Relaxed structures: amorphous Zn39Si35P26 oxide

A learned potential made each cell by melting and quenching, and DFT then relaxed it at 0 K.

A cell of the glass, with its volume free (O65P10Si13Zn14), relaxed in r2SCAN+rVV10:
102
Lattice="11.1543 0 0 0 11.1543 0 0 0 11.1543" pbc="T T T"
P 9.931 5.099 0.123
O 10.018 6.566 0.413
O 2.567 7.409 0.584
Zn 8.43 2.655 0.738
O 2.691 4.878 0.681
O 10.901 9.234 0.674
Zn 6.163 0.417 1.088
Si 1.235 4.335 1.196
O 9.217 4.397 1.269
O 1.444 2.784 1.55
O 6.184 7.81 1.518
Zn 6.942 5.814 1.748
O 4.908 9.976 1.749
O 5.106 1.866 1.768
Zn 2.871 10.463 1.78
O 7.35 10.036 2.069
O 7.505 1.964 2.22
P 11.059 9.244 2.219
O 6.113 4.153 2.286
P 6.096 9.131 2.275
O 0.68 5.265 2.37
P 6.146 2.67 2.531
O 1.448 9.096 2.487
O 10.485 10.552 2.734
O 10.231 8.095 2.802
O 2.66 0.75 2.914
Si 1.804 2.063 2.984
Zn 10.069 6.14 2.966
O 8.074 6.365 3.231
Zn 8.756 9.935 3.398
O 0.339 1.855 3.697
O 6.125 8.967 3.812
O 2.523 3.255 3.907
O 5.926 2.39 4.094
Zn 1.184 4.667 4.196
Zn 2.034 8.178 4.206
O 10.431 4.971 4.593
Si 7.524 6.05 4.728
O 3.814 8.252 4.704
O 7.372 4.437 4.833
O 1.778 6.336 5.002
O 6.08 6.714 5.009
O 0.383 8.782 5.028
Si 5.33 8.164 5.059
Si 11.131 1.579 5.235
O 9.226 9.879 5.241
Zn 3.597 2.811 5.379
Si 6.441 3.275 5.4
O 9.537 1.786 5.482
O 0.243 0.013 5.685
P 10.663 9.782 5.7
O 8.659 6.414 5.85
Si 9.894 5.356 6.067
O 0.766 2.584 6.188
O 5.111 3.737 6.155
O 5.803 8.86 6.441
O 7.328 2.449 6.512
Si 1.461 6.428 6.565
O 3.357 1.599 6.809
Si 8.929 2.552 6.755
O 9.397 4.067 6.925
O 11.092 6.016 6.947
O 10.624 9.399 7.231
O 2.539 5.402 7.278
O 1.716 7.862 7.254
Zn 1.743 2.334 7.74
Si 5.612 9.425 7.94
O 4.487 10.578 7.882
Si 4.184 0.995 8.089
Zn 5.66 3.574 8.148
Si 0.734 8.812 8.103
O 9.432 1.793 8.167
O 7.1 10.181 8.312
O 1.695 10.042 8.524
O 5.444 1.772 8.598
O 7.012 4.936 8.593
P 2.722 4.822 8.711
O 1.643 3.8 8.948
O 4.109 4.38 8.932
O 5.318 8.392 9.096
O 2.873 1.115 9.186
O 0.302 0.85 9.336
P 9.93 1.104 9.447
O 0.165 8.152 9.449
O 9.251 10.831 9.412
Si 1.782 0.029 9.65
O 2.479 6.073 9.68
P 7.753 10.282 9.699
O 9.176 4.823 9.915
P 7.526 4.774 9.987
O 8 8.895 10.278
O 7.062 0.097 10.598
O 7.171 3.46 10.622
Zn 5.98 7.499 10.563
Zn 9.736 8.195 10.609
O 9.655 1.813 10.708
O 7.252 5.988 10.917
Zn 1.389 8.62 10.951
O 0.178 4.477 11.074
O 4.648 6.146 11.09
P 3.172 6.174 11.131
O 2.085 10.518 11.072

A cell of the glass, with its volume free (O66P10Si13Zn15), relaxed in r2SCAN+rVV10:
104
Lattice="11.2049 0 0 0 11.2049 0 0 0 11.2049" pbc="T T T"
Si 5.425 2.322 0.34
O 5.897 8.689 0.33
O 6.009 0.755 0.47
Si 7.584 0.225 0.662
O 8.52 1.546 0.741
Zn 4.762 10.157 0.653
Zn 8.987 6.937 0.871
O 5.811 6.328 1.067
Si 10.057 1.822 1.166
O 8.478 5.008 1.276
Si 0.632 10.659 1.261
O 1.987 6.125 1.367
O 5.4 3.13 1.732
Zn 6.568 4.737 1.686
O 2.056 0.002 1.803
O 10.697 0.49 1.794
O 10.922 5.306 1.82
O 0.399 9.211 1.914
O 7.642 10.683 2.126
O 9.993 2.951 2.307
Si 9.575 4.493 2.332
P 1.022 5.833 2.471
O 9.415 7.812 2.463
O 4.427 10.313 2.507
Si 10.81 8.325 2.99
Si 3.035 10.945 3.065
O 0.663 7.057 3.321
O 1.441 4.726 3.445
O 6.921 1.441 3.481
P 7.519 0.064 3.567
O 3.271 1.281 3.697
Zn 5.647 2.832 3.662
O 6.749 4.523 3.677
O 9.236 4.877 3.857
Zn 4.613 9.022 4.075
O 2.649 9.913 4.224
O 8.846 0.064 4.269
O 6.555 10.243 4.257
O 10.834 9.124 4.401
O 4.899 7.214 4.61
P 7.866 4.982 4.67
O 3.363 5.34 4.942
Si 1.91 4.606 5.035
O 7.746 6.418 5.049
P 3.202 1.893 5.142
O 2.083 2.978 5.133
O 4.534 2.673 5.274
P 4.394 6.273 5.667
O 7.967 3.977 5.786
P 11.089 8.923 5.939
O 4.861 9.652 6.003
Si 6.308 10.371 5.959
O 1.029 5.255 6.148
O 2.892 0.877 6.174
O 1.345 8.514 6.212
Zn 2.847 10.051 6.191
Zn 9.105 10.932 6.163
O 6.435 0.697 6.311
Zn 7.39 2.272 6.318
O 5.426 5.348 6.275
Zn 8.186 7.739 6.342
O 10.148 7.838 6.409
O 7.641 9.603 6.523
O 10.878 10.305 6.546
O 9.247 1.613 6.946
O 3.684 7 6.87
Zn 4.873 3.72 7.114
Zn 1.601 6.778 7.099
O 6.429 2.946 7.936
O 7.089 7.164 7.928
Zn 5.167 7.698 8.121
O 2.507 10.103 8.231
O 3.519 3.264 8.298
P 9.724 1.788 8.373
O 10.845 2.851 8.528
O 4.952 9.542 8.664
O 4.142 0.691 8.785
O 9.512 6.612 8.802
O 10.275 0.477 8.909
O 0.848 6.892 8.936
Si 7.902 6.414 9.071
O 10.498 8.888 9.073
P 3.799 10.396 9.079
Zn 0.968 10.929 9.061
Si 7.258 3.319 9.225
O 7.783 4.831 9.211
Si 3.391 2.072 9.31
O 8.556 2.283 9.261
P 10.689 7.437 9.405
O 1.769 1.68 9.523
Si 0.64 2.857 9.881
O 5.132 6.845 9.905
O 1.331 4.224 10.134
Zn 9.761 10.226 10.248
O 3.404 10.28 10.542
O 6.48 3.134 10.618
O 7.562 7.072 10.588
O 8.022 10.417 10.744
O 3.986 2.27 10.824
Zn 1.233 5.926 10.797
O 10.666 7.099 10.918
O 0.425 10.53 10.881
O 10.92 2.336 11.106
P 5.957 7.26 11.102

A cell of the glass, with its volume free (O66P10Si13Zn15), relaxed in r2SCAN+rVV10:
104
Lattice="11.0946 0 0 0 11.0946 0 0 0 11.0946" pbc="T T T"
Si 4.083 6.316 0.04
O 5.338 7.315 0.17
Si 3.833 3.454 0.407
Zn 7.091 1.221 0.455
O 8.457 4.527 0.465
O 7.615 8.414 0.485
O 4.569 4.871 0.597
P 8.836 9.34 0.712
O 3.904 9.793 0.716
O 8.47 10.804 0.656
Si 0.924 3.831 0.771
P 1.348 6.841 1.07
O 2.911 6.754 1.107
O 0.804 5.37 1.309
Si 6.4 7.678 1.307
O 3.764 2.671 1.849
O 1.14 2.93 2.121
Zn 8.589 5.348 2.085
O 6.9 6.442 2.171
O 0.939 7.662 2.245
O 9.319 9.05 2.176
Si 4.46 9.731 2.213
O 6.691 1.876 2.3
O 5.734 8.757 2.326
O 4.958 0.13 2.686
Si 2.524 2.701 2.911
O 9.648 6.659 2.996
O 3.267 9.279 3.179
P 6.167 0.859 3.361
P 9.37 8.067 3.449
Zn 6.173 3.548 3.501
O 2.41 1.278 3.71
O 4.984 5.005 3.835
O 7.859 4.604 3.918
O 7.157 10.959 3.854
O 2.779 3.83 4.019
O 2.874 6.316 4.094
Zn 6.709 6.384 4.08
Zn 1.076 7.185 4.147
O 8.004 8.16 4.157
O 10.468 8.645 4.291
O 5.595 1.807 4.451
P 3.595 5.087 4.549
Si 3.187 9.179 4.785
O 9.068 2.462 5.016
P 2.275 0.755 5.166
O 4.568 8.441 5.221
Si 8.356 3.856 5.333
O 1.811 8.68 5.342
Zn 7.61 9.737 5.293
O 3.354 10.752 5.323
O 0.87 0.316 5.461
O 0.32 6.41 5.781
O 6.231 6.741 5.892
Zn 0.052 9.559 5.916
O 3.742 4.88 6.031
O 2.761 1.871 6.102
O 6.909 3.753 6.111
Zn 10.372 2.303 6.337
Zn 6.18 2.012 6.366
O 9.329 4.649 6.378
P 5.458 7.959 6.423
O 9.247 10.121 6.413
O 7.368 0.519 6.737
O 6.351 9.148 6.753
O 0.69 3.1 7.207
P 0.522 6.845 7.197
P 8.667 0.047 7.421
Zn 6.548 5.273 7.399
Si 1.985 2.291 7.526
O 11.049 8.273 7.533
O 4.6 7.467 7.551
O 1.961 6.834 7.703
O 9.718 1.089 7.776
Si 9.292 5.222 7.927
Zn 3.537 5.548 7.854
O 5.311 1.635 8.042
O 8.039 6.175 8.1
O 1.734 0.785 8.181
O 10.769 5.933 8.16
O 3.069 3.092 8.387
O 5.206 4.392 8.41
Zn 6.125 10.774 8.507
Si 4.664 2.922 8.777
Zn 3.215 8.215 8.819
O 8.19 10.565 8.783
O 9.258 4 8.994
O 4.461 9.762 9.123
O 1.687 9.62 9.252
P 1.627 0.033 9.538
Zn 0.062 8.407 9.529
O 3.504 6.417 9.666
Zn 9.554 0.513 10.042
O 0.381 0.422 10.272
O 2.915 0.466 10.316
O 4.687 2.667 10.396
Si 4.312 10.63 10.481
O 5.744 0.24 10.61
O 8.505 2.069 10.55
Si 9.195 3.549 10.555
O 0.916 7.254 10.794
O 9.871 9.046 10.778
O 10.767 3.353 11.027
O 2.301 3.693 11.019

A cell of the glass, with its volume free (O66P10Si13Zn15), relaxed in r2SCAN+rVV10:
104
Lattice="11.2673 0 0 0 11.2673 0 0 0 11.2673" pbc="T T T"
O 4.925 3.541 0.174
O 10.643 8.583 0.262
Zn 9.144 1.518 0.396
P 3.622 4.436 0.426
O 2.495 3.343 0.464
O 5.149 9.892 0.705
O 0.646 0.278 0.807
O 10.399 6.163 0.819
Si 6.031 2.62 0.894
O 5.554 1.064 1.026
Zn 0.598 3.661 1.081
P 6.363 8.893 1.054
O 5.737 7.59 1.373
P 10.51 7.617 1.422
O 9.383 11.126 1.521
O 10.047 2.855 1.581
O 3.771 5.139 1.735
Si 10.913 11.198 2.075
O 7.094 9.585 2.236
O 6.414 3.203 2.325
O 0.566 7.555 2.285
O 9.304 7.912 2.256
O 1.025 4.534 2.755
O 0.185 9.947 2.854
Si 9.979 2.341 3.129
Zn 4.937 7.076 3.138
O 10.967 1.085 3.232
O 8.445 1.967 3.534
Zn 2.971 4.709 3.501
Si 0.922 8.682 3.485
O 10.229 5.794 3.6
Si 7.123 2.88 3.733
O 6.62 6.282 3.82
P 6.79 9.566 3.835
P 0.017 4.81 3.91
O 2.423 8.871 3.856
O 5.387 8.952 3.905
Zn 9.041 7.318 4.102
O 10.575 3.418 4.204
O 6.78 11.031 4.172
O 3.506 3.072 4.253
O 3.684 6.27 4.293
O 7.716 4.18 4.466
O 7.884 8.824 4.516
O 6.026 2.178 4.693
O 11.219 8.348 4.809
Zn 3.764 9.856 4.757
O 3.982 0.454 4.877
Si 4.355 1.961 4.954
P 7.175 5.565 5.014
O 0.882 5.094 5.134
O 8.334 6.259 5.663
Zn 7.081 0.667 5.775
O 6.084 5.133 6.05
Zn 4.213 5.937 6.017
Si 11.055 8.609 6.385
Zn 0.764 3.851 6.502
O 4.408 9.291 6.535
O 4.587 2.391 6.636
O 9.715 9.542 6.607
O 7.878 2.226 6.75
O 2.076 2.592 7.13
O 10.841 7.17 7.08
O 7.456 10.591 7.13
Zn 6.408 3.549 7.152
O 0.994 9.368 7.167
O 10.535 2.938 7.361
O 3.658 4.536 7.38
P 3.466 3.015 7.567
O 3.668 7.118 7.562
P 8.879 10.369 7.612
O 9.616 0.481 7.656
Si 9.201 2.094 7.682
P 4.245 8.549 7.812
O 0.996 5.154 8.237
Si 0.141 6.534 8.447
O 5.486 8.416 8.66
Si 1.541 9.17 8.7
O 3.16 9.28 8.719
Zn 2.934 5.752 8.78
O 8.776 9.651 8.949
O 3.804 2.614 8.97
Zn 0.267 3.229 9.048
O 6.576 3.961 8.969
O 1.183 7.62 9.112
O 8.867 2.6 9.209
Zn 6.775 9.618 9.251
O 10.15 6.307 9.421
O 0.919 10.257 9.69
O 0.978 1.628 9.856
Si 7.755 3.577 9.919
O 6.063 0.004 10.069
O 9.962 0.333 10.337
Zn 2.81 1.866 10.406
Si 0.305 0.282 10.465
O 3.447 5.362 10.529
O 11.092 4.18 10.655
O 8.493 4.797 10.699
Si 9.999 5.372 10.725
O 3.642 0.243 10.923
P 5.085 0.005 11.21
O 7.369 2.56 11.215
O 7.358 8.978 11.165
Zn 9.209 9.849 11.179

A cell of the glass, with its volume free (O65P10Si13Zn14), relaxed in r2SCAN+rVV10:
102
Lattice="11.0838 0 0 0 11.0838 0 0 0 11.0838" pbc="T T T"
O 9.666 1.174 0.032
Si 5.432 0.469 0.124
O 7.015 0.819 0.218
Si 2.946 2.128 0.199
Si 5.281 6.939 0.247
O 0.284 3.687 0.282
O 4.473 1.693 0.538
Zn 9.532 3.015 0.505
O 1.825 1.093 0.591
O 6.325 3.908 0.907
O 2.713 3.597 1.007
O 4.241 6.043 0.976
O 9.378 6.154 1.063
O 6.08 8.08 1.107
O 5.088 10.351 1.151
P 1.243 4.163 1.342
O 1.298 5.65 1.525
Zn 4.631 4.455 1.849
P 5.395 9.125 2.066
O 9.125 3.857 2.199
P 9.006 5.397 2.298
O 4.085 8.596 2.553
O 0.998 3.438 2.714
O 7.551 5.746 2.733
Zn 0.528 6.725 2.946
O 4.463 2.833 2.999
O 10.809 8.44 3.026
O 6.557 1.403 3.091
O 6.425 9.49 3.1
O 9.42 10.549 3.169
Zn 7.604 10.959 3.218
O 5.022 5.645 3.513
O 9.947 5.735 3.487
Zn 2.578 2.689 3.588
P 5.699 2.379 3.843
P 10.367 9.598 3.844
Zn 10.539 3.845 3.92
Si 6.506 5.29 3.926
Zn 3.861 7.171 3.861
O 6.591 3.651 4.097
O 0.624 10.42 4.144
O 1.986 6.327 4.254
O 9.87 2.21 4.597
O 1.986 1.311 4.787
O 2.909 4.112 4.957
O 5.172 1.845 5.154
O 9.74 9.217 5.213
O 7.041 5.966 5.257
P 1.237 0.146 5.353
O 0.489 4.629 5.445
P 1.913 5.238 5.356
O 4.268 8.115 5.404
P 9.899 1.735 6.013
O 11.016 0.616 6.151
Zn 3.889 2.813 6.173
O 8.581 0.955 6.305
O 1.973 10.364 6.298
O 8.953 7.113 6.599
O 2.219 5.778 6.737
Si 7.402 6.67 6.653
Si 9.808 8.49 6.702
Si 4.873 8.26 6.818
O 6.483 7.969 6.921
O 10.087 2.724 7.115
O 0.263 8.26 7.091
O 7.131 2.904 7.305
O 4.807 4.157 7.279
O 6.326 0.367 7.373
O 2.099 3.024 7.418
Si 7.558 1.369 7.532
Zn 0.261 4.12 7.456
O 4.498 9.652 7.579
O 3.855 1.179 7.685
O 7.139 5.51 7.767
O 9.14 9.454 7.828
Si 6.285 4.141 7.898
O 4.248 7.141 7.88
Si 4.938 0.007 8.086
Zn 3.121 4.676 8.129
Zn 1.279 9.817 8.102
Si 2.495 1.797 8.414
Zn 0.556 6.998 8.528
O 1.455 0.659 8.757
O 11.061 5.263 8.889
O 8.225 1.188 8.974
O 2.22 8.185 9.033
P 3.431 7.273 9.186
Si 9.608 9.176 9.407
O 6.067 3.88 9.517
O 3.005 5.876 9.575
O 9.799 7.604 9.603
O 11.031 9.914 9.644
O 5.074 0.016 9.697
O 2.981 2.615 9.733
Zn 9.754 5.778 10.231
O 4.465 7.849 10.203
O 8.492 9.966 10.316
Si 8.36 0.492 10.433
Zn 0.438 0.462 10.548
O 8.327 4.281 10.47
O 6.523 6.055 10.637
P 6.828 4.513 10.726

A cell of the glass, with its volume free (O63P8Si14Zn15), relaxed in r2SCAN+rVV10:
100
Lattice="10.9937 0 0 0 10.9937 0 0 0 10.9937" pbc="T T T"
Zn 9.87 2.436 0.123
O 0.876 2.379 0.171
O 7.05 5.048 0.151
P 7.071 3.535 0.294
O 2.455 9.175 0.279
Si 9.539 10.154 0.266
O 9.051 0.662 0.45
O 6.275 7.919 0.605
Zn 5.398 6.14 0.723
O 5.706 0.565 0.804
Si 4.779 1.861 0.781
Si 9.553 6.381 0.807
O 0.009 9.995 0.923
O 8.373 9.239 0.988
O 9.671 4.806 1.164
Zn 7.442 0.839 1.527
Si 1.541 9.879 1.463
O 10.765 7.183 1.554
P 7.389 8.172 1.571
O 7.293 3.015 1.745
O 8.262 6.882 1.718
O 2.142 0.285 1.939
O 10.151 2.533 2.184
Zn 0.79 1.6 2.44
O 4.514 2.299 2.356
Si 10.231 4.086 2.495
O 5.218 5.375 2.508
O 0.747 4.637 2.701
O 1.454 8.816 2.69
Si 0.119 7.943 2.936
O 6.944 8.545 2.961
Zn 5.896 3.485 3.112
O 8.236 10.943 3.182
Zn 3.397 1.041 3.349
O 9.839 8.91 3.364
O 2.825 6.029 3.541
O 10.792 0.223 3.625
O 9.434 4.523 3.848
Si 4.378 5.713 3.844
P 9.532 10.395 3.794
O 1.954 2.271 3.934
Si 1.336 5.532 3.912
O 0.41 6.863 4.111
O 7.172 3.666 4.549
Zn 6.893 7.405 4.499
O 3.535 10.519 4.527
O 4.467 4.333 4.764
O 5.027 6.86 4.771
P 8.307 4.567 4.915
Zn 7.221 10.613 5.13
O 1.342 4.601 5.228
O 7.985 6.004 5.187
O 9.243 10.371 5.304
Si 1.654 2.983 5.352
O 6.245 1.067 5.713
Zn 10.919 0.462 5.769
O 6.87 8.819 5.812
P 2.959 10.031 5.817
O 1.446 10.247 6.029
O 0.437 2.263 6.105
O 3.068 8.533 6.106
O 9.043 3.952 6.177
O 2.97 2.914 6.315
Si 4.191 3.962 6.343
Zn 4.154 7.083 6.492
O 3.645 10.801 6.998
Si 6.256 1.836 7.102
O 5.431 3.239 7.062
O 3.855 5.328 7.202
Si 6.981 8.825 7.425
O 7.776 2.304 7.568
O 10.271 8.65 7.564
Zn 1.178 8.975 7.616
O 10.306 0.372 7.713
P 8.618 3.609 7.697
O 7.983 10.058 7.778
O 5.491 9.198 7.962
Zn 0.3 2.021 8.068
O 7.453 7.457 8.133
O 7.83 4.78 8.172
Si 9.564 10.042 8.164
Si 4.695 10.58 8.232
O 5.619 0.902 8.305
O 9.905 3.338 8.421
Zn 9.334 7.338 8.617
O 1.975 2.113 8.913
O 2.576 8.166 8.908
Zn 3.574 5.149 9.191
Zn 6.696 5.932 9.205
O 1.358 10.259 9.246
O 3.854 10.289 9.597
P 2.529 9.453 9.74
O 9.567 9.668 9.743
O 4.945 6.161 9.858
P 2.139 2.645 10.32
O 2.481 4.137 10.31
O 9.489 6.597 10.257
O 8.104 2.902 10.398
O 3.337 1.858 10.979
O 5.586 3.085 10.951
